Relaxed structures from a DFT study of a Ga dangling bond (backed by three As) near the interface of HfO2 on GaAs(110)

They can include metastable forms and reference structures, such as a clean host or a free molecule. Learned potentials proposed many of the starting structures, and made any amorphous part.

A reaction's end (As48Ga48H5Hf39O78, net moment 1 μB), relaxed in r2SCAN:
218
Lattice="11.3358 0 0 0 12.0234 0 -0.0142 0.5917 27.5038" pbc="T T T"
As 7.123 0.136 0.01
Ga 8.245 2.304 0.127
As 1.179 0.131 0.291
As 6.897 4.385 0.284
Ga 2.684 2.185 0.37
As 1.132 4.156 0.415
Ga 8.724 10.377 0.492
Ga 8.48 6.193 0.611
As 7.319 8.352 0.646
Ga 2.624 10.185 0.562
As 1.261 8.118 0.712
Ga 2.565 6.059 0.796
Ga 5.836 0.219 2.178
As 9.801 2.213 2.225
As 4.267 2.16 2.329
Ga 11.325 0.258 2.412
Ga 5.642 4.203 2.4
As 4.285 10.279 2.355
Ga 11.242 4.151 2.513
As 4.282 6.224 2.484
Ga 5.661 8.267 2.485
As 9.893 6.196 2.577
As 9.952 10.268 2.577
Ga 11.244 8.221 2.708
As 7.048 0.203 4.345
Ga 8.484 2.188 4.317
As 1.423 0.244 4.418
Ga 2.915 2.189 4.404
As 1.454 4.184 4.41
As 7.05 4.18 4.419
Ga 2.856 10.27 4.397
Ga 2.846 6.215 4.49
Ga 8.427 6.199 4.516
As 7.055 8.232 4.494
Ga 8.463 10.247 4.504
As 1.46 8.235 4.557
As 9.911 2.21 6.339
Ga 0.007 0.218 6.445
Ga 5.669 0.204 6.374
Ga 0.014 4.203 6.398
Ga 5.665 4.196 6.448
As 4.233 10.241 6.432
As 4.254 2.197 6.459
As 4.264 6.21 6.489
As 9.918 6.209 6.46
Ga -0.001 8.222 6.527
Ga 5.646 8.238 6.485
As 9.926 10.23 6.481
As 7.103 0.188 8.364
Ga 8.503 2.208 8.358
As 1.443 4.213 8.385
As 7.08 4.205 8.449
Ga 2.818 10.24 8.448
As 1.393 0.208 8.486
Ga 2.832 2.191 8.465
Ga 2.851 6.217 8.499
Ga 8.499 6.213 8.462
As 1.432 8.21 8.51
As 7.084 8.23 8.472
Ga 8.533 10.216 8.5
As 9.964 2.227 10.336
Ga 5.666 12.214 10.342
Ga 0.052 4.222 10.372
Ga 5.622 4.2 10.442
As 4.231 2.179 10.479
As 4.254 6.231 10.52
As 9.922 6.197 10.454
Ga 0.044 8.168 10.532
Ga 5.641 8.259 10.458
As 4.192 10.242 10.467
As 9.986 10.185 10.51
Ga 0.012 12.233 10.543
As 7.269 12.205 12.209
Ga 8.488 2.297 12.254
As 1.516 4.191 12.334
As 7.024 4.215 12.438
Ga 8.379 6.236 12.362
As 7.019 8.252 12.461
Ga 8.565 10.144 12.501
Ga 2.734 10.232 12.495
Ga 2.907 2.154 12.585
Ga 2.966 6.164 12.649
As 1.453 8.136 12.567
As 1.362 12.254 12.637
Ga 5.668 12.124 13.938
As 10.009 2.348 14.204
Ga 11.317 4.506 14.152
As 9.671 6.258 14.408
Ga 11.18 8.211 14.417
As 4.151 10.25 14.413
Ga 5.693 4.181 14.527
Ga 5.643 8.267 14.514
As 4.337 2.087 14.575
Ga 11.126 12.241 14.628
As 9.793 10.207 14.683
As 4.292 6.203 14.753
H 8.956 2.407 15.288
O 1.152 5.053 15.436
O 6.492 11.695 15.594
H 6.592 8.493 15.733
O 7.035 4.148 15.951
O 0.416 8.03 16.312
O 0.098 0.739 16.512
Hf 4.387 11.943 16.622
Hf 8.343 5.636 16.733
Hf 1.581 6.266 16.82
O 8.678 7.912 17.215
O 9.088 3.842 17.3
Hf 10.258 9.083 17.33
O 6.546 6.324 17.429
Hf 7.257 11.636 17.377
O 3.101 1.205 17.476
O 5.876 1.218 17.464
O 2.75 10.767 17.482
Hf 10.41 2.351 17.644
Hf 6.947 2.888 17.61
O 3.252 7.507 17.635
O 8.549 1.334 17.677
O 2.911 4.934 17.7
O 5.394 10.533 17.786
O 9.002 10.681 17.812
O 5.115 3.8 17.857
Hf 4.656 5.965 18.01
O 0.261 5.553 18.057
Hf 1.313 12.207 18.059
O 1.101 2.483 18.205
Hf 3.227 3.04 18.379
Hf 3.721 9.312 18.48
O 8.734 5.969 18.745
O 0.089 10.436 18.676
Hf 7.441 7.59 18.933
O 10.828 0.953 19.132
O 10.648 7.957 19.053
O 5.3 7.79 19.235
O 7.272 11.815 19.484
O 7.191 3.24 19.649
Hf 10.564 5.952 19.644
Hf 9.345 11.71 19.605
O 10.442 3.481 19.679
O 2.171 9.08 19.865
O 7.724 9.3 19.878
O 1.95 0.685 19.987
O 4.361 2.156 20.036
O 2.275 3.77 20.05
O 4.95 5.256 19.971
O 4.213 10.386 20.223
Hf 0.745 2.426 20.441
Hf 0.184 9.167 20.374
Hf 6.293 10.493 20.632
O 7.274 6.844 20.834
Hf 8.803 3.41 20.935
Hf 5.559 3.468 20.94
O 8.954 1.266 20.978
O 0.69 6.4 21.046
O 10.154 10.614 21.087
Hf 3.512 0.596 21.239
O 9.435 5.3 21.235
Hf 5.282 6.809 21.269
O 3.309 7.08 21.451
Hf 2.281 5.18 21.559
O 5.449 12.12 21.597
O 10.06 8.042 21.683
Hf 3.142 9.175 21.745
O 5.31 8.841 21.882
O 0.19 1.293 22.09
O 0.918 3.707 22.122
O 7.244 4.358 22.119
O 4.138 4.303 22.22
O 1.158 8.928 22.237
O 7.546 10.856 22.327
O 2.904 1.89 22.568
Hf 8.204 6.272 22.588
O 3.079 11.072 22.579
O 5.967 2.334 22.681
Hf 9.21 9.585 22.735
Hf 9.693 0.909 22.869
O 9.344 3.004 22.86
Hf 0.218 7.254 23.069
O 5.898 6.514 23.185
O 7.761 8.277 23.349
O 1.809 5.898 23.393
Hf 6.286 12.281 23.389
O 10.021 6.046 23.63
Hf 0.986 2.416 23.756
O 10.036 11.15 23.8
Hf 4.255 3.06 23.916
Hf 5.822 8.659 23.92
O 3.55 8.827 23.943
O 7.931 1.151 24.047
Hf 7.623 3.199 24.012
O 10.271 8.605 24.171
O 5.565 10.616 24.315
O 4.611 0.971 24.427
O 7.836 5.331 24.495
O 10.743 1.454 24.611
Hf 3.443 11.389 24.568
O 1.746 12.442 24.68
O 4.031 5.055 24.767
O 2.49 3.183 24.874
O 0.231 4.202 24.879
O 5.931 3.523 25.015
Hf 5.841 5.689 25.201
O 0.881 7.27 25.172
Hf 2.062 5.241 25.294
O 0.965 9.874 25.321
Hf 9.869 5.087 25.397
Hf 11.317 11.671 25.4
O 5.691 7.624 25.567
Hf 2.553 8.533 25.658
O 8.85 3.388 25.796
Hf 10.727 8.579 26.082
O 3.407 10.295 26.317
O 3.109 6.763 26.434
O 9.716 6.81 26.559
O 10.006 10.43 26.593
H 6.41 8.954 26.95
H 4.62 12.585 26.927
H 3.938 0.882 26.976

A reaction's end (As48Ga48H5Hf39O78, net moment 1 μB), relaxed in r2SCAN:
218
Lattice="11.3358 0 0 0 12.0234 0 -0.0142 0.5917 27.5038" pbc="T T T"
Ga 8.611 2.597 0.104
As 1.243 0.125 0.316
As 6.888 4.413 0.258
As 7.416 0.338 0.387
Ga 2.831 2.063 0.435
As 1.335 4.056 0.442
Ga 8.789 10.294 0.527
Ga 8.508 6.185 0.597
As 7.332 8.347 0.648
Ga 2.655 10.173 0.567
As 1.305 8.091 0.717
Ga 2.651 6.037 0.8
Ga 5.795 0.232 2.365
As 4.29 2.17 2.433
As 9.881 2.161 2.371
Ga 5.701 4.196 2.412
As 4.316 10.257 2.375
Ga 0.075 0.234 2.459
Ga 0.008 4.091 2.491
As 9.957 6.138 2.546
As 4.346 6.227 2.511
Ga 5.716 8.263 2.521
As 10.014 10.25 2.605
Ga 11.285 8.18 2.71
As 7.119 0.191 4.428
Ga 8.564 2.178 4.424
As 1.491 4.186 4.439
As 7.104 4.157 4.437
Ga 2.897 10.247 4.435
As 1.477 0.219 4.473
Ga 2.932 2.19 4.478
Ga 2.896 6.206 4.508
Ga 8.498 6.164 4.504
As 7.125 8.206 4.508
Ga 8.52 10.223 4.534
As 1.494 8.216 4.571
Ga 5.702 0.184 6.425
As 9.963 2.202 6.435
Ga 0.054 4.2 6.426
Ga 0.046 0.203 6.487
As 4.297 2.185 6.498
Ga 5.708 4.186 6.462
As 4.307 6.198 6.51
As 9.954 6.197 6.473
Ga 0.038 8.206 6.544
Ga 5.702 8.214 6.499
As 4.281 10.212 6.457
As 9.969 10.215 6.511
Ga 8.535 2.199 8.422
As 1.481 4.207 8.407
As 7.137 12.2 8.403
As 1.434 0.192 8.515
Ga 2.863 2.182 8.491
As 7.11 4.194 8.468
Ga 2.89 6.208 8.519
Ga 8.53 6.2 8.473
As 1.464 8.196 8.527
As 7.12 8.216 8.492
Ga 2.854 10.221 8.468
Ga 8.563 10.202 8.522
As 9.996 2.218 10.386
Ga 0.079 4.215 10.386
Ga 5.689 12.205 10.367
As 4.257 2.171 10.499
Ga 5.644 4.194 10.452
As 4.279 6.225 10.544
As 9.947 6.187 10.464
Ga 0.067 8.156 10.543
Ga 5.666 8.248 10.472
As 4.219 10.229 10.485
As 10.013 10.175 10.525
Ga 0.039 12.22 10.563
As 7.287 12.203 12.231
Ga 8.505 2.294 12.289
As 1.538 4.186 12.342
As 7.042 4.21 12.444
Ga 8.398 6.23 12.368
As 7.04 8.246 12.47
Ga 8.579 10.14 12.507
Ga 2.748 10.216 12.503
Ga 2.919 2.147 12.592
As 1.466 8.126 12.579
As 1.384 12.242 12.65
Ga 2.983 6.16 12.671
Ga 5.664 12.119 13.938
As 10.035 2.351 14.226
Ga -0.002 4.513 14.153
As 9.681 6.253 14.413
Ga 11.18 8.212 14.416
As 4.159 10.238 14.419
Ga 5.697 4.18 14.518
Ga 5.663 8.267 14.522
As 4.343 2.086 14.575
Ga 11.135 12.232 14.623
As 9.797 10.205 14.679
As 4.316 6.203 14.765
H 8.998 2.398 15.328
O 1.184 5.083 15.411
O 6.48 11.694 15.592
H 6.607 8.504 15.741
O 7.027 4.147 15.938
O 0.403 8.045 16.313
O 0.08 0.724 16.504
Hf 4.365 11.948 16.621
Hf 8.329 5.637 16.73
Hf 1.551 6.281 16.824
O 8.661 7.904 17.201
O 9.059 3.843 17.303
Hf 10.233 9.084 17.326
O 6.525 6.319 17.416
Hf 7.238 11.64 17.373
O 3.071 1.208 17.463
O 5.843 1.216 17.46
O 2.722 10.77 17.47
Hf 10.381 2.349 17.621
Hf 6.911 2.889 17.595
O 3.221 7.513 17.615
O 8.518 1.338 17.651
O 2.871 4.948 17.708
O 5.076 3.806 17.825
O 5.369 10.537 17.787
O 8.982 10.684 17.792
O 0.203 5.551 18.02
Hf 4.627 5.969 17.984
Hf 1.288 12.207 18.051
O 1.07 2.489 18.185
Hf 3.19 3.047 18.365
Hf 3.691 9.313 18.467
O 8.701 5.968 18.744
O 0.054 10.44 18.68
Hf 7.411 7.591 18.917
O 10.618 7.955 19.047
O 10.797 0.958 19.113
O 5.271 7.794 19.212
O 7.255 11.818 19.472
O 7.139 3.235 19.627
Hf 10.537 5.948 19.631
Hf 9.327 11.703 19.595
O 10.414 3.491 19.656
O 2.138 9.077 19.85
O 7.7 9.307 19.845
O 1.913 0.694 19.978
O 4.316 2.168 20.014
O 2.234 3.775 20.039
O 4.91 5.263 19.953
O 4.176 10.382 20.205
Hf 0.705 2.433 20.427
Hf 0.155 9.163 20.37
Hf 6.261 10.49 20.6
O 7.241 6.862 20.821
O 8.927 1.266 20.945
Hf 8.764 3.417 20.891
Hf 5.51 3.481 20.928
O 0.659 6.419 21.026
O 10.128 10.618 21.088
Hf 3.475 0.614 21.224
O 9.405 5.304 21.223
Hf 5.249 6.816 21.253
O 3.276 7.09 21.44
Hf 2.249 5.189 21.546
O 5.413 12.122 21.553
O 10.024 8.051 21.684
Hf 3.112 9.183 21.729
O 5.282 8.851 21.859
O 0.155 1.299 22.075
O 0.874 3.719 22.103
O 7.195 4.369 22.071
O 4.093 4.314 22.214
O 1.13 8.938 22.228
O 7.512 10.857 22.302
O 2.875 1.893 22.568
Hf 8.182 6.292 22.572
O 3.054 11.085 22.56
O 5.885 2.332 22.655
Hf 9.184 9.598 22.734
Hf 9.652 0.919 22.845
O 9.302 3 22.799
Hf 0.185 7.26 23.062
O 5.842 6.54 23.171
O 7.739 8.288 23.338
Hf 6.238 12.285 23.345
O 1.76 5.902 23.373
O 9.986 6.073 23.629
Hf 0.932 2.442 23.739
O 10.008 11.165 23.801
Hf 4.206 3.07 23.93
Hf 7.559 3.216 23.934
Hf 5.799 8.671 23.898
O 3.53 8.851 23.932
O 7.874 1.151 24
O 10.262 8.63 24.173
O 5.544 10.63 24.297
O 4.589 0.973 24.475
O 7.771 5.365 24.452
Hf 3.404 11.403 24.549
O 10.704 1.463 24.598
O 1.716 12.47 24.665
O 2.419 3.227 24.836
O 3.989 5.068 24.759
O 0.175 4.232 24.892
O 5.896 3.549 24.983
Hf 5.803 5.707 25.188
O 0.893 7.301 25.165
Hf 2.024 5.267 25.283
O 0.98 9.904 25.32
Hf 9.788 5.055 25.388
Hf 11.302 11.686 25.38
O 8.785 3.337 25.575
O 5.676 7.654 25.555
Hf 2.568 8.558 25.664
Hf 10.743 8.57 26.071
O 3.433 10.339 26.313
O 3.116 6.782 26.419
O 9.707 6.835 26.538
O 10.023 10.438 26.605
H 6.477 0.651 26.723
H 3.894 2.609 26.806
H 6.434 8.958 26.942

A reaction's end (As48Ga48H5Hf39O78, net moment 1 μB), relaxed in r2SCAN:
218
Lattice="11.3358 0 0 0 12.0234 0 -0.0142 0.5917 27.5038" pbc="T T T"
Ga 8.244 2.271 0.121
As 1.174 0.049 0.305
As 6.987 4.4 0.298
Ga 2.687 2.033 0.414
As 1.195 4.069 0.409
Ga 8.695 10.375 0.478
Ga 8.556 6.19 0.644
Ga 2.65 10.142 0.574
As 1.283 8.075 0.715
As 7.343 8.32 0.65
Ga 2.583 6.004 0.79
Ga 5.839 0.192 2.186
As 9.814 2.18 2.221
Ga 11.327 0.224 2.433
As 4.292 2.134 2.354
Ga 5.688 4.178 2.399
As 4.305 10.245 2.364
Ga 11.28 4.109 2.489
As 4.305 6.188 2.477
Ga 5.681 8.23 2.484
As 9.953 6.17 2.599
As 9.945 10.244 2.564
Ga 11.267 8.214 2.712
As 7.063 0.173 4.347
Ga 8.503 2.156 4.318
As 1.44 0.217 4.425
Ga 2.931 2.166 4.418
As 1.468 4.154 4.409
As 7.076 4.153 4.427
Ga 2.875 10.245 4.406
Ga 2.862 6.185 4.481
Ga 8.456 6.171 4.519
As 7.073 8.198 4.493
Ga 8.475 10.217 4.506
As 1.481 8.214 4.561
As 9.926 2.184 6.343
Ga 5.686 0.179 6.377
Ga 0.028 4.178 6.398
Ga 5.679 4.173 6.45
As 4.251 10.216 6.437
Ga 0.019 0.193 6.45
As 4.27 2.171 6.467
As 4.274 6.184 6.487
As 9.935 6.185 6.468
Ga 0.016 8.198 6.53
Ga 5.661 8.209 6.484
As 9.94 10.203 6.481
Ga 8.514 2.187 8.36
As 1.454 4.19 8.386
As 7.116 12.189 8.368
As 1.405 0.185 8.49
Ga 2.842 2.168 8.469
As 7.09 4.184 8.452
Ga 2.862 6.193 8.499
Ga 8.51 6.191 8.466
As 1.444 8.188 8.514
As 7.095 8.207 8.473
Ga 2.831 10.217 8.451
Ga 8.544 10.192 8.501
As 9.973 2.207 10.339
Ga 5.674 12.195 10.344
Ga 0.061 4.202 10.373
Ga 5.629 4.181 10.443
As 4.238 2.159 10.483
As 4.26 6.212 10.524
As 9.93 6.177 10.459
Ga 0.052 8.147 10.535
Ga 5.648 8.239 10.457
As 4.2 10.222 10.471
As 9.994 10.164 10.512
Ga 0.019 12.212 10.545
As 7.273 12.189 12.213
Ga 8.494 2.281 12.257
As 1.521 4.174 12.336
As 7.029 4.197 12.439
Ga 8.384 6.218 12.364
As 7.023 8.235 12.46
Ga 8.567 10.127 12.5
Ga 2.739 10.214 12.498
Ga 2.909 2.135 12.586
As 1.456 8.12 12.573
As 1.365 12.235 12.641
Ga 2.97 6.148 12.655
Ga 5.67 12.108 13.939
As 10.015 2.337 14.208
Ga 11.321 4.497 14.153
As 9.669 6.243 14.413
Ga 11.176 8.198 14.419
As 4.154 10.234 14.416
Ga 5.693 4.167 14.525
Ga 5.649 8.253 14.514
As 4.339 2.071 14.573
Ga 11.123 12.226 14.629
As 9.789 10.194 14.683
As 4.299 6.189 14.756
H 8.962 2.393 15.294
O 1.16 5.056 15.428
O 6.492 11.686 15.596
H 6.6 8.482 15.73
O 7.026 4.137 15.952
O 0.404 8.023 16.316
O 0.081 0.723 16.516
Hf 4.372 11.936 16.622
Hf 8.331 5.628 16.736
Hf 1.564 6.262 16.825
O 8.662 7.904 17.218
O 9.073 3.832 17.306
Hf 10.243 9.075 17.331
O 6.532 6.316 17.426
Hf 7.239 11.623 17.384
O 3.082 1.197 17.472
O 5.859 1.205 17.467
O 2.738 10.759 17.483
Hf 10.392 2.339 17.644
Hf 6.931 2.876 17.61
O 3.237 7.502 17.63
O 8.531 1.323 17.681
O 2.892 4.929 17.707
O 5.38 10.522 17.782
O 8.987 10.672 17.821
O 5.097 3.788 17.852
O 0.231 5.541 18.044
Hf 4.641 5.957 18.003
Hf 1.296 12.195 18.061
O 1.081 2.472 18.203
Hf 3.208 3.031 18.376
Hf 3.71 9.303 18.481
O 8.71 5.96 18.749
O 0.081 10.424 18.673
Hf 7.42 7.585 18.935
O 10.809 0.944 19.136
O 10.629 7.947 19.053
O 5.281 7.778 19.233
O 7.252 11.811 19.494
O 7.176 3.229 19.648
Hf 10.543 5.939 19.64
Hf 9.323 11.706 19.613
O 10.424 3.476 19.684
O 2.161 9.072 19.865
O 7.7 9.294 19.883
O 1.929 0.677 19.99
O 4.341 2.144 20.033
O 2.25 3.758 20.044
O 4.947 5.246 19.962
O 4.2 10.386 20.225
Hf 0.723 2.416 20.443
Hf 0.17 9.157 20.37
Hf 6.279 10.49 20.647
O 7.256 6.841 20.837
Hf 8.783 3.408 20.94
Hf 5.542 3.458 20.935
O 8.938 1.264 20.986
O 0.671 6.401 21.03
O 10.139 10.604 21.085
Hf 3.496 0.585 21.237
O 9.415 5.297 21.24
Hf 5.265 6.792 21.273
O 3.293 7.07 21.448
Hf 2.258 5.175 21.545
O 5.43 12.118 21.614
O 10.042 8.041 21.686
Hf 3.128 9.167 21.746
O 5.295 8.83 21.881
O 0.169 1.291 22.101
O 0.91 3.694 22.123
O 7.218 4.35 22.116
O 4.112 4.291 22.191
O 1.143 8.923 22.234
O 7.533 10.858 22.339
O 2.901 1.874 22.582
Hf 8.18 6.27 22.594
O 3.06 11.065 22.579
O 5.936 2.33 22.698
Hf 9.196 9.584 22.739
Hf 9.67 0.914 22.88
O 9.316 3.006 22.868
Hf 0.197 7.254 23.062
O 5.888 6.511 23.189
O 1.765 5.89 23.369
O 7.748 8.276 23.354
Hf 6.26 12.28 23.409
O 9.996 6.051 23.637
Hf 0.971 2.412 23.768
O 10.023 11.152 23.8
Hf 4.231 3.067 23.908
Hf 5.805 8.65 23.919
O 3.536 8.812 23.94
Hf 7.592 3.198 24.019
O 7.907 1.149 24.058
O 10.264 8.609 24.176
O 5.538 10.607 24.304
O 4.594 0.971 24.491
O 7.808 5.327 24.499
O 10.724 1.456 24.624
Hf 3.42 11.397 24.567
O 4.002 5.084 24.668
O 1.723 12.451 24.676
O 2.475 3.193 24.889
O 0.209 4.206 24.877
O 5.897 3.531 25.027
Hf 5.807 5.681 25.215
O 0.894 7.281 25.16
Hf 2.053 5.255 25.267
O 0.972 9.879 25.328
Hf 9.843 5.077 25.394
Hf 11.301 11.665 25.397
O 5.665 7.623 25.572
Hf 2.561 8.536 25.667
O 8.83 3.369 25.784
Hf 10.738 8.576 26.082
O 3.422 10.317 26.315
O 3.108 6.749 26.418
O 9.752 6.797 26.562
O 10 10.422 26.591
H 6.445 8.862 26.947
H 4.138 4.005 27.093
H 4.543 4.65 27.223
As 7.048 0.716 27.498

A reaction's end (As48Ga48H5Hf39O78, net moment 1 μB), relaxed in r2SCAN:
218
Lattice="11.3358 0 0 0 12.0234 0 -0.0142 0.5917 27.5038" pbc="T T T"
Ga 8.295 2.179 0.085
As 1.261 0.099 0.307
Ga 2.849 2.038 0.428
As 1.351 4.031 0.423
As 7.009 4.307 0.4
Ga 8.713 10.358 0.491
Ga 8.546 6.197 0.64
Ga 2.663 10.14 0.569
As 1.304 8.062 0.71
As 7.344 8.313 0.662
Ga 2.663 6.016 0.771
Ga 5.864 0.17 2.205
As 9.849 2.157 2.211
Ga 0.05 0.206 2.415
As 4.312 2.1 2.419
Ga 0.006 4.073 2.449
As 4.323 10.227 2.366
Ga 5.676 4.147 2.486
As 4.342 6.189 2.495
Ga 5.711 8.226 2.515
As 9.981 6.126 2.577
As 9.981 10.235 2.562
Ga 11.284 8.19 2.698
Ga 8.537 2.138 4.317
As 1.456 0.194 4.439
As 7.098 0.154 4.355
As 1.484 4.139 4.41
Ga 2.894 10.225 4.408
Ga 2.937 2.144 4.45
As 7.11 4.132 4.461
Ga 8.494 6.147 4.516
Ga 2.878 6.171 4.483
As 7.12 8.185 4.504
Ga 8.518 10.207 4.511
As 1.492 8.195 4.558
As 9.949 2.169 6.347
Ga 5.707 0.163 6.379
Ga 0.047 4.164 6.4
As 4.274 10.197 6.436
Ga 0.039 0.175 6.462
As 4.29 2.156 6.481
Ga 5.697 4.158 6.471
As 4.295 6.172 6.488
As 9.957 6.17 6.473
Ga 0.038 8.183 6.533
Ga 5.69 8.193 6.486
As 9.963 10.187 6.493
Ga 8.53 2.174 8.362
As 1.473 4.179 8.388
As 7.131 12.176 8.371
Ga 2.858 2.156 8.477
As 7.107 4.171 8.466
Ga 2.881 6.183 8.502
Ga 8.525 6.179 8.469
As 1.462 8.176 8.517
As 7.11 8.194 8.48
Ga 2.851 10.204 8.452
Ga 8.559 10.179 8.505
As 1.425 12.195 8.496
As 9.988 2.198 10.34
Ga 5.687 12.186 10.346
Ga 0.075 4.194 10.373
As 4.251 2.15 10.488
Ga 5.64 4.173 10.452
As 4.272 6.203 10.529
As 9.944 6.169 10.46
Ga 0.066 8.139 10.537
Ga 5.659 8.229 10.461
As 4.213 10.213 10.473
As 10.007 10.155 10.514
Ga 0.033 12.202 10.549
As 7.284 12.185 12.212
Ga 8.504 2.276 12.256
As 1.529 4.17 12.338
As 7.039 4.191 12.444
Ga 8.393 6.213 12.364
As 7.034 8.229 12.461
Ga 8.576 10.123 12.5
Ga 2.747 10.208 12.5
Ga 2.914 2.129 12.586
As 1.463 8.114 12.576
As 1.372 12.229 12.644
Ga 2.978 6.144 12.66
Ga 5.676 12.107 13.935
As 10.021 2.339 14.207
Ga 11.327 4.5 14.153
As 9.673 6.242 14.414
Ga 11.177 8.199 14.419
As 4.163 10.231 14.415
Ga 5.695 4.165 14.526
Ga 5.656 8.25 14.514
As 4.344 2.068 14.567
Ga 11.124 12.228 14.63
As 9.792 10.195 14.68
As 4.306 6.187 14.757
H 8.967 2.395 15.294
O 1.167 5.068 15.424
O 6.497 11.695 15.591
H 6.607 8.481 15.73
O 7.021 4.136 15.953
O 0.397 8.03 16.316
O 0.072 0.729 16.514
Hf 4.362 11.948 16.617
Hf 8.322 5.633 16.736
Hf 1.55 6.269 16.831
O 8.653 7.912 17.212
O 9.06 3.838 17.308
Hf 10.234 9.084 17.33
O 6.521 6.316 17.425
Hf 7.228 11.629 17.382
O 3.072 1.208 17.468
O 5.847 1.212 17.463
O 2.728 10.77 17.473
Hf 10.381 2.348 17.644
Hf 6.917 2.884 17.617
O 3.222 7.509 17.621
O 8.521 1.33 17.688
O 2.876 4.938 17.715
O 5.082 3.798 17.845
O 5.37 10.529 17.77
O 8.976 10.678 17.819
O 0.211 5.545 18.04
Hf 4.627 5.963 18.003
Hf 1.287 12.203 18.059
O 1.069 2.483 18.2
Hf 3.198 3.039 18.38
Hf 3.699 9.312 18.472
O 8.701 5.971 18.744
O 0.072 10.434 18.666
Hf 7.407 7.594 18.927
O 10.624 7.955 19.049
O 10.798 0.954 19.134
O 5.267 7.786 19.216
O 7.236 11.819 19.489
Hf 10.531 5.947 19.641
Hf 9.307 11.721 19.609
O 7.152 3.241 19.654
O 10.408 3.484 19.68
O 2.15 9.082 19.857
O 7.683 9.301 19.88
O 1.917 0.687 19.987
O 4.331 2.155 20.035
O 2.239 3.762 20.048
O 4.914 5.248 19.97
O 4.189 10.401 20.212
Hf 0.707 2.424 20.438
Hf 0.159 9.172 20.367
Hf 6.265 10.501 20.646
O 7.237 6.841 20.822
Hf 8.766 3.416 20.936
O 8.918 1.274 20.982
Hf 5.517 3.47 20.955
O 0.656 6.402 21.032
O 10.128 10.622 21.08
Hf 3.482 0.598 21.238
O 9.39 5.308 21.233
Hf 5.247 6.812 21.264
O 3.273 7.079 21.437
Hf 2.253 5.18 21.547
O 5.418 12.129 21.615
O 10.043 8.063 21.674
Hf 3.118 9.177 21.735
O 5.282 8.846 21.861
O 0.145 1.297 22.092
O 0.881 3.709 22.113
O 7.197 4.354 22.117
O 4.089 4.287 22.219
O 1.134 8.932 22.231
O 7.532 10.878 22.334
O 2.882 1.876 22.584
Hf 8.147 6.276 22.589
O 3.048 11.07 22.572
O 5.92 2.338 22.715
Hf 9.189 9.595 22.731
Hf 9.647 0.916 22.876
O 9.301 3.012 22.866
Hf 0.183 7.259 23.052
O 5.851 6.529 23.174
O 7.737 8.283 23.322
O 1.755 5.902 23.366
Hf 6.25 12.283 23.409
O 9.97 6.071 23.617
Hf 0.934 2.431 23.748
O 10.022 11.159 23.801
Hf 5.798 8.643 23.909
O 3.532 8.807 23.926
Hf 4.213 3.065 23.951
Hf 7.563 3.205 24.009
O 7.895 1.156 24.061
O 10.239 8.615 24.179
O 5.524 10.608 24.288
O 4.585 0.972 24.495
O 7.794 5.327 24.495
O 10.702 1.464 24.624
Hf 3.409 11.407 24.557
O 3.986 5.062 24.72
O 1.708 12.457 24.669
O 2.417 3.22 24.844
O 0.171 4.234 24.887
O 5.896 3.532 25.049
O 0.868 7.289 25.155
Hf 2.032 5.264 25.268
Hf 5.786 5.678 25.272
O 0.951 9.887 25.32
Hf 9.801 5.094 25.369
Hf 11.296 11.684 25.396
O 5.736 7.642 25.573
Hf 2.541 8.553 25.641
O 8.813 3.368 25.788
Hf 10.731 8.582 26.075
O 3.415 10.32 26.301
O 3.098 6.788 26.387
O 9.736 6.789 26.567
O 10.013 10.436 26.606
H 3.897 2.586 26.789
H 6.443 8.845 26.96
H 5.28 5.383 27.166
As 7.047 0.668 27.495
